Relaxed structures from a DFT study of ZrCl4 adsorbed on bare bixbyite In2O3(111)

They can include metastable forms and reference structures, such as a clean host or a free molecule. Learned potentials proposed many of the starting structures, and made any amorphous part.

A slab (Cl4In48O72Zr), relaxed in r2SCAN+rVV10 with the first 40 atoms held:
125
Lattice="14.3236 0 0 -7.1618 12.4046 0 0 0 29" pbc="T T F"
O -0.072 6.263 5
O 1.769 9.211 5
O -1.705 9.331 5
O 3.417 6.011 5.369
O -3.668 6.436 5.37
O 0.243 12.359 5.369
O 10.505 0.03 5.508
O 8.788 2.981 5.468
O 1.933 3.287 5.507
O 5.347 3.3 5.468
O 7.343 6.12 5.468
O 9.039 9.083 5.508
In -0.003 8.268 5.784
In 6.966 1.944 5.857
In 9.152 5.06 5.857
In 5.36 5.396 5.857
In -1.804 5.543 5.966
In 3.259 8.071 5.965
In -1.462 11.191 5.966
In 10.611 2.016 6.104
In 3.6 2.203 6.105
In 1.517 5.307 6.093
In 7.268 8.181 6.105
In -3.327 8.433 6.094
In 1.802 11.065 6.093
In 0.326 2.225 6.333
In -5.4 11.005 6.333
In 5.066 11.575 6.333
O 1.904 0.682 6.372
O 12.775 1.308 6.37
O 6.798 10.41 6.373
O 5.116 0.781 6.595
O 11.085 4.04 6.595
O 5.277 7.579 6.595
O -0.346 4.232 6.854
O 3.665 9.989 6.854
O -3.326 10.585 6.854
O 1.596 7.308 7.069
O -1.633 7.364 7.07
O 0.03 10.133 7.069
O 7.216 2.207 7.948
O 5.43 5.046 7.948
O 8.79 5.132 7.942
O 10.513 1.813 8.226
O 3.456 2.384 8.235
O 7.48 8.213 8.235
O -3.914 8.289 8.337
O 1.929 4.867 8.364
O 1.981 11.64 8.375
O 0.313 1.98 8.48
O -5.596 11.132 8.473
O 5.308 11.672 8.48
In 5.353 1.302 8.737
In 2.038 0.815 8.8
In 12.568 1.367 8.793
In 10.526 3.992 8.76
In 5.597 7.133 8.758
In 6.882 10.221 8.887
In -0.004 4.144 8.97
In 7.142 4.129 8.966
In -3.572 10.306 8.976
In 3.584 10.339 8.981
In 1.731 6.915 9.118
In 8.967 6.946 9.126
In -2.056 7.438 9.132
In 0.292 10.454 9.131
In 8.711 1.145 9.18
In 3.785 4.291 9.187
O -0.304 6.267 9.467
O 1.888 9 9.483
O -1.583 9.545 9.521
O -3.264 12.381 9.525
O -1.93 3.392 9.565
O 5.221 9.061 9.625
O 6.828 0.083 9.692
O 10.85 5.864 9.704
O 3.796 6.478 9.71
O 5.495 3.111 9.98
O 8.858 3.21 9.975
O 7.053 6.041 9.958
O 12.659 0.969 10.845
O 1.613 0.805 10.91
O 7.257 10.572 10.99
O 0.323 4.021 11.097
O -3.872 10.122 11.103
O 3.495 10.685 11.108
O 9.141 7.442 11.178
O 9.039 0.701 11.341
O 3.209 4.24 11.335
O -1.937 7.562 11.461
O 0.359 10.286 11.548
In -0.354 6.048 11.608
O 1.522 6.963 11.569
In 2.069 9.103 11.625
In -1.755 9.637 11.715
In -3.758 12.291 11.701
In 7.065 0.108 11.827
In -1.566 2.992 11.837
In 3.686 6.26 11.843
In 10.693 6.143 11.877
In 5.346 9.594 11.875
In 14.215 0.051 12.035
In 11.02 0.198 11.991
In 1.783 2.726 11.965
In 8.683 9.331 12.016
In 8.953 2.897 12.083
In 5.164 3.223 12.083
In 7.337 6.299 12.055
O -1.888 11.659 12.334
O -1.963 4.995 12.425
O 3.787 8.242 12.449
O 3.64 1.848 12.504
O 6.973 2.17 12.457
O 8.961 4.979 12.451
O 5.506 5.29 12.471
O 6.877 8.288 12.511
O 10.89 2.255 12.582
O 0.046 1.971 12.904
O 5.401 11.472 12.93
O -5.008 11.161 13.299
Cl -4.538 8.059 14.067
Cl -1.655 9.436 14.394
Zr -3.911 10.588 14.783
Cl 4.268 0.2 15.456
Cl -5.267 10.226 16.657

A slab (Cl4In48O72Zr), relaxed in r2SCAN+rVV10 with the first 40 atoms held:
125
Lattice="14.3236 0 0 -7.1618 12.4046 0 0 0 29" pbc="T T F"
O -0.072 6.263 5
O 1.769 9.211 5
O -1.705 9.331 5
O 3.417 6.011 5.369
O -3.668 6.436 5.37
O 0.243 12.359 5.369
O 10.505 0.03 5.508
O 8.788 2.981 5.468
O 1.933 3.287 5.507
O 5.347 3.3 5.468
O 7.343 6.12 5.468
O 9.039 9.083 5.508
In -0.003 8.268 5.784
In 6.966 1.944 5.857
In 9.152 5.06 5.857
In 5.36 5.396 5.857
In -1.804 5.543 5.966
In 3.259 8.071 5.965
In -1.462 11.191 5.966
In 10.611 2.016 6.104
In 3.6 2.203 6.105
In 1.517 5.307 6.093
In 7.268 8.181 6.105
In -3.327 8.433 6.094
In 1.802 11.065 6.093
In 0.326 2.225 6.333
In -5.4 11.005 6.333
In 5.066 11.575 6.333
O 1.904 0.682 6.372
O 12.775 1.308 6.37
O 6.798 10.41 6.373
O 5.116 0.781 6.595
O 11.085 4.04 6.595
O 5.277 7.579 6.595
O -0.346 4.232 6.854
O 3.665 9.989 6.854
O -3.326 10.585 6.854
O 1.596 7.308 7.069
O -1.633 7.364 7.07
O 0.03 10.133 7.069
O 5.45 5.028 7.939
O 7.211 2.203 7.955
O 8.829 5.161 7.966
O 10.53 1.821 8.235
O 3.46 2.376 8.236
O 7.483 8.212 8.219
O 1.905 4.871 8.392
O -3.907 8.29 8.352
O 1.97 11.653 8.353
O 0.302 2 8.477
O -5.581 11.127 8.479
O 5.294 11.688 8.467
In 5.599 7.129 8.741
In 2.041 0.816 8.843
In 5.339 1.285 8.756
In 12.581 1.364 8.837
In 10.526 3.99 8.764
In 6.86 10.221 8.85
In -0.023 4.141 8.977
In 7.144 4.13 8.971
In -3.558 10.311 9.025
In 3.585 10.357 8.965
In 1.769 6.937 9.109
In 8.945 6.986 9.15
In -2.057 7.423 9.081
In 0.288 10.441 9.138
In 8.714 1.14 9.173
In 3.782 4.276 9.188
O 1.901 9.037 9.442
O -0.339 6.288 9.501
O -1.951 3.419 9.617
O 5.186 9.038 9.577
O -1.557 9.43 9.614
O -3.255 12.358 9.589
O 6.828 0.065 9.697
O 3.835 6.434 9.683
O 10.886 5.894 9.774
O 5.492 3.11 9.991
O 8.86 3.211 9.962
O 7.064 6.056 9.96
O 1.633 0.933 10.892
O 12.733 0.972 10.884
O 7.151 10.536 10.899
O 0.232 4.05 11.148
O 3.517 10.716 11.081
O 9.11 7.516 11.212
O -3.78 10.036 11.163
O 3.174 4.237 11.339
O 1.65 7.017 11.348
O 9.053 0.71 11.354
O 0.386 10.296 11.53
In -0.17 6.058 11.608
In 2.119 9.144 11.594
In 7.058 0.095 11.832
In 3.7 6.272 11.821
In -1.712 9.631 11.816
In -1.527 2.951 11.888
In 10.548 6.104 11.854
In 5.369 9.623 11.866
In -3.822 12.242 11.872
In 11.066 0.214 11.982
In 1.79 2.741 12.032
O -1.775 7.492 12.003
In 8.651 9.469 12.034
In 8.925 2.868 12.063
In 5.145 3.21 12.094
In 7.285 6.35 12.062
In -7.15 12.402 12.166
O 8.867 4.949 12.4
O 3.823 8.261 12.431
O -1.869 11.635 12.428
O 6.958 2.153 12.458
O 10.903 2.317 12.544
O 5.49 5.289 12.461
O 3.651 1.847 12.602
O 6.914 8.326 12.604
O -2.063 5.125 12.82
O -5.449 11.359 12.946
O 0.056 2.01 12.965
O 5.392 11.487 12.95
Cl 0.661 5.896 14.09
Zr -1.765 6.621 14.175
Cl -4.144 7.457 14.152
Cl -0.991 8.984 14.449
Cl -2.066 5.743 16.328

A slab (Cl4In48O72Zr), relaxed in r2SCAN+rVV10 with the first 40 atoms held:
125
Lattice="14.3236 0 0 -7.1618 12.4046 0 0 0 29" pbc="T T F"
O -0.072 6.263 5
O 1.769 9.211 5
O -1.705 9.331 5
O 3.417 6.011 5.369
O -3.668 6.436 5.37
O 0.243 12.359 5.369
O 10.505 0.03 5.508
O 8.788 2.981 5.468
O 1.933 3.287 5.507
O 5.347 3.3 5.468
O 7.343 6.12 5.468
O 9.039 9.083 5.508
In -0.003 8.268 5.784
In 6.966 1.944 5.857
In 9.152 5.06 5.857
In 5.36 5.396 5.857
In -1.804 5.543 5.966
In 3.259 8.071 5.965
In -1.462 11.191 5.966
In 10.611 2.016 6.104
In 3.6 2.203 6.105
In 1.517 5.307 6.093
In 7.268 8.181 6.105
In -3.327 8.433 6.094
In 1.802 11.065 6.093
In 0.326 2.225 6.333
In -5.4 11.005 6.333
In 5.066 11.575 6.333
O 1.904 0.682 6.372
O 12.775 1.308 6.37
O 6.798 10.41 6.373
O 5.116 0.781 6.595
O 11.085 4.04 6.595
O 5.277 7.579 6.595
O -0.346 4.232 6.854
O 3.665 9.989 6.854
O -3.326 10.585 6.854
O 1.596 7.308 7.069
O -1.633 7.364 7.07
O 0.03 10.133 7.069
O 8.8 5.141 7.95
O 7.197 2.197 7.969
O 5.443 5.052 7.956
O 10.514 1.822 8.234
O 3.497 2.387 8.235
O 7.481 8.215 8.233
O -3.912 8.286 8.338
O 1.944 4.846 8.372
O 1.962 11.628 8.371
O 0.302 1.984 8.465
O -5.594 11.158 8.472
O 5.284 11.675 8.481
In 2.05 0.844 8.786
In 5.369 1.29 8.78
In 12.575 1.355 8.842
In 10.522 3.999 8.774
In 5.597 7.131 8.763
In 6.868 10.216 8.879
In -0.008 4.129 8.965
In 7.156 4.151 8.972
In -3.57 10.316 8.95
In 3.57 10.341 8.99
In 1.738 6.903 9.112
In -2.044 7.436 9.129
In 0.267 10.416 9.112
In 8.716 1.144 9.167
In 3.797 4.279 9.189
In 8.974 6.978 9.175
O -0.283 6.252 9.437
O 1.863 8.991 9.504
O -1.602 9.558 9.535
O -1.938 3.391 9.583
O 5.17 9.031 9.61
O -3.252 12.386 9.553
O 6.849 0.037 9.742
O 10.827 5.874 9.727
O 3.789 6.423 9.735
O 5.501 3.146 10.02
O 8.83 3.213 9.999
O 7.091 6.078 9.966
O 1.687 1.022 10.861
O 12.739 0.971 10.901
O 7.174 10.522 10.924
O -3.852 10.129 11.045
O 0.334 4.041 11.086
O 3.443 10.706 11.117
O 9.105 0.753 11.297
O 9.17 7.505 11.281
O -1.866 7.522 11.369
O 3.249 4.16 11.48
In -0.337 6.032 11.587
O 1.55 6.944 11.589
In 2.071 9.098 11.642
O 0.251 10.145 11.621
In -3.913 12.198 11.685
In -1.898 9.584 11.766
In 0.124 12.284 11.831
In -1.548 2.985 11.866
In 10.722 6.166 11.902
In 3.664 6.296 11.864
In 5.383 9.607 11.887
In 11.072 0.203 12.018
In 1.759 2.772 12.019
In 8.955 2.873 12.1
In 5.222 3.407 12.11
In 7.388 6.394 12.067
In 14.316 0.001 12.167
In 8.707 9.459 12.15
O -1.951 4.996 12.438
O 5.528 5.452 12.387
O 6.824 2.001 12.512
O 8.947 4.967 12.45
O 3.805 8.276 12.455
O -1.906 11.762 12.511
O 10.897 2.262 12.603
O 3.871 1.67 12.713
O 6.946 8.35 12.655
O -5.448 11.427 12.921
O 0.074 2.016 12.959
O 5.395 11.464 12.956
Cl -3.424 8.636 13.729
Zr 5.329 0.936 13.937
Cl 0.506 12.226 14.4
Cl 5.332 3.274 14.85
Cl -2.923 12.312 15.735

A slab (Cl4In48O72Zr), relaxed in r2SCAN+rVV10 with the first 40 atoms held:
125
Lattice="14.3236 0 0 -7.1618 12.4046 0 0 0 29" pbc="T T F"
O -0.072 6.263 5
O 1.769 9.211 5
O -1.705 9.331 5
O 3.417 6.011 5.369
O -3.668 6.436 5.37
O 0.243 12.359 5.369
O 10.505 0.03 5.508
O 8.788 2.981 5.468
O 1.933 3.287 5.507
O 5.347 3.3 5.468
O 7.343 6.12 5.468
O 9.039 9.083 5.508
In -0.003 8.268 5.784
In 6.966 1.944 5.857
In 9.152 5.06 5.857
In 5.36 5.396 5.857
In -1.804 5.543 5.966
In 3.259 8.071 5.965
In -1.462 11.191 5.966
In 10.611 2.016 6.104
In 3.6 2.203 6.105
In 1.517 5.307 6.093
In 7.268 8.181 6.105
In -3.327 8.433 6.094
In 1.802 11.065 6.093
In 0.326 2.225 6.333
In -5.4 11.005 6.333
In 5.066 11.575 6.333
O 1.904 0.682 6.372
O 12.775 1.308 6.37
O 6.798 10.41 6.373
O 5.116 0.781 6.595
O 11.085 4.04 6.595
O 5.277 7.579 6.595
O -0.346 4.232 6.854
O 3.665 9.989 6.854
O -3.326 10.585 6.854
O 1.596 7.308 7.069
O -1.633 7.364 7.07
O 0.03 10.133 7.069
O 7.211 2.21 7.95
O 5.462 5.069 7.969
O 8.813 5.161 7.956
O 10.533 1.814 8.232
O 3.48 2.384 8.235
O 7.478 8.178 8.235
O 1.967 11.645 8.338
O 1.925 4.887 8.372
O -3.94 8.294 8.372
O 0.303 1.987 8.481
O -5.597 11.146 8.465
O 5.295 11.666 8.472
In 2.045 0.832 8.841
In 5.361 1.289 8.774
In 10.536 3.987 8.763
In 5.592 7.106 8.779
In 6.865 10.203 8.785
In 12.572 1.345 8.88
In 3.554 10.334 8.95
In 0.006 4.138 8.99
In 7.175 4.127 8.971
In -3.585 10.343 8.965
In 1.724 6.961 9.111
In -2.055 7.444 9.112
In 0.297 10.453 9.128
In 8.715 1.14 9.175
In 3.791 4.28 9.168
In 8.966 6.973 9.189
O -1.609 9.52 9.437
O -0.308 6.292 9.505
O 1.913 9.007 9.535
O -1.929 3.408 9.61
O 5.187 9.024 9.552
O -3.259 12.383 9.583
O 6.833 0.087 9.728
O 10.828 5.907 9.735
O 3.767 6.451 9.743
O 5.527 3.147 9.999
O 8.877 3.221 9.966
O 7.133 6.063 10.019
O 1.63 0.882 10.9
O 12.684 0.926 10.924
O 7.199 10.43 10.86
O 3.531 10.671 11.046
O 0.385 4.066 11.117
O -3.833 10.09 11.086
O 9.074 0.707 11.28
O 3.257 4.141 11.298
O 0.282 10.255 11.368
O 9.137 7.507 11.479
In -0.321 6.058 11.643
O 1.497 7.11 11.629
O -1.926 7.586 11.589
In -1.773 9.676 11.587
In 5.355 9.691 11.683
In 3.416 6.152 11.833
In 2.083 9.251 11.764
In 7.139 0.031 11.903
In -1.537 2.936 11.887
In 10.778 6.079 11.864
In -3.806 12.248 11.865
In 1.798 2.709 12.017
In 8.679 9.491 12.018
In 9.003 2.806 12.066
In 5.169 3.21 12.1
In 7.496 6.175 12.109
In 0.001 0.002 12.167
In 10.996 0.131 12.15
O 9.114 4.888 12.387
O -1.863 11.592 12.438
O 6.987 2.169 12.45
O -1.9 4.967 12.456
O 5.481 5.488 12.51
O 3.976 8.172 12.514
O 3.668 1.833 12.603
O 10.917 2.212 12.655
O 6.669 8.214 12.71
O 5.454 11.405 12.921
O 0.066 1.996 12.957
O -5.457 11.328 12.958
Cl 2.021 11.055 13.727
Zr 5.306 7.324 13.942
Cl 3.18 5.854 14.407
Cl 7.327 6.151 14.851
Cl 4.971 8.783 15.741
